Relaxed structures: In0.3125Ga0.6875Sb/In0.3125Al0.6875As0.5625Sb0.4375 on In0.125Al0.875Sb(001)

Each layer is strained to the substrate's lattice, and an alloy is one quasirandom cell.

Bulk In0.3125Al0.6875As0.5625Sb0.4375, strained in its (001) plane (11 Al, 9 As, 5 In and 7 Sb atoms), relaxed in r2SCAN+rVV10:
32
Lattice="8.7823 0 0 0 8.7823 0 0 0 11.5491" pbc="T T T"
Al 4.294 4.4 0.596
Al 4.278 8.774 0.619
Al 0.134 0.094 0.705
Al 0.121 4.288 0.676
Sb 6.572 4.443 1.992
Sb 6.56 8.739 2.022
As 2.248 0.044 2.075
As 2.236 4.354 2.05
Al 2.222 6.594 3.334
Al 2.312 2.198 3.461
Al 6.571 6.576 3.528
In 6.451 2.218 3.66
Sb 0.047 6.609 4.894
Sb 0.127 2.175 5.007
Sb 4.347 6.512 4.97
As 4.216 2.273 5.075
Al 4.266 4.304 6.502
In 4.364 0.069 6.57
In 0.104 4.429 6.617
In 0 8.747 6.698
As 2.333 4.473 8.03
Sb 6.464 4.361 8.072
As 2.23 8.696 8.108
As 6.535 0.029 8.17
Al 2.332 6.576 9.37
In 2.227 2.204 9.455
Al 6.444 6.673 9.486
Al 6.565 2.112 9.58
Sb 0.053 6.587 10.801
As 4.329 6.604 10.845
As 4.446 2.179 10.93
As 8.741 2.182 10.889

A superlattice of the two layers (18 Al, 12 As, 15 Ga, 15 In and 36 Sb atoms), relaxed in r2SCAN:
96
Lattice="8.7823 0 0 0 8.7823 0 0 0 36.1609" pbc="T T T"
In 4.29 0.057 0.782
Ga 4.283 4.335 0.796
In 0.066 4.413 0.871
In 0.089 8.748 0.857
Sb 6.463 4.447 2.322
Sb 6.562 8.705 2.396
Sb 2.285 4.385 2.553
Sb 2.213 8.781 2.639
Ga 6.539 6.56 3.924
In 6.573 2.206 3.99
Ga 2.211 2.211 4.09
Ga 2.226 6.564 4.078
Sb 4.432 6.581 5.541
Sb 8.73 6.566 5.477
Sb 0.062 2.202 5.623
Sb 4.33 2.192 5.647
Ga 4.405 4.419 7.075
Ga 8.763 4.427 7.059
Ga 4.403 8.745 7.076
Ga 8.763 8.735 7.063
Sb 2.192 4.486 8.52
Sb 2.203 8.681 8.544
Sb 6.585 4.393 8.588
Sb 6.57 8.78 8.611
In 2.214 2.207 10.137
Ga 6.563 2.212 10.114
Ga 2.216 6.568 10.112
Ga 6.568 6.571 10.108
Sb 4.389 6.508 11.646
Sb 0.005 6.586 11.557
Sb 8.673 2.194 11.674
Sb 4.495 2.291 11.765
Ga 4.413 4.444 13.318
In 8.766 4.432 13.313
In 4.42 8.749 13.32
In 8.765 8.739 13.316
Sb 2.282 4.397 14.904
Sb 6.506 4.517 14.947
Sb 2.2 0.012 14.991
Sb 6.596 8.669 15.048
Ga 2.224 2.224 16.448
Ga 2.207 6.576 16.432
In 6.583 2.229 16.557
Ga 6.584 6.566 16.621
Sb 0.087 6.574 18.042
Sb 4.316 6.586 18.029
Sb 0.153 2.22 18.083
Sb 4.26 2.208 18.107
Al 0.174 0.005 19.578
Al 0.187 4.399 19.599
Al 4.228 4.42 19.575
Al 4.243 8.767 19.557
Sb 6.586 4.452 20.861
Sb 6.576 8.744 20.888
As 2.234 0.013 21.032
As 2.222 4.398 21.063
Al 2.225 6.609 22.328
Al 2.293 2.195 22.396
Al 6.571 6.582 22.409
In 6.478 2.226 22.538
Sb 0.022 6.615 23.82
Sb 0.12 2.173 23.933
Sb 4.379 6.517 23.898
As 4.238 2.273 23.96
Al 4.279 4.297 25.404
In 4.378 0.079 25.475
In 0.097 4.432 25.53
In 8.774 8.746 25.617
As 2.338 4.47 26.923
Sb 6.464 4.355 26.984
As 2.235 8.697 27
As 6.535 0.032 27.082
In 2.229 2.202 28.35
Al 2.336 6.577 28.258
Al 6.446 6.674 28.381
Al 6.567 2.107 28.481
Sb 0.056 6.588 29.688
As 4.332 6.605 29.726
As 4.452 2.173 29.817
As 8.74 2.175 29.779
Al 4.306 4.399 31.009
Al 4.28 8.769 31.05
Al 0.137 0.09 31.146
Al 0.115 4.283 31.099
As 2.245 4.345 32.431
Sb 6.57 4.448 32.42
As 2.256 0.044 32.505
Sb 6.555 8.724 32.457
Al 2.223 6.562 33.706
Al 2.323 2.225 33.867
Al 6.569 6.568 33.975
In 6.429 2.215 34.075
Sb 0.085 6.575 35.282
Sb 0.128 2.196 35.376
Sb 4.306 6.492 35.375
As 4.209 2.296 35.506
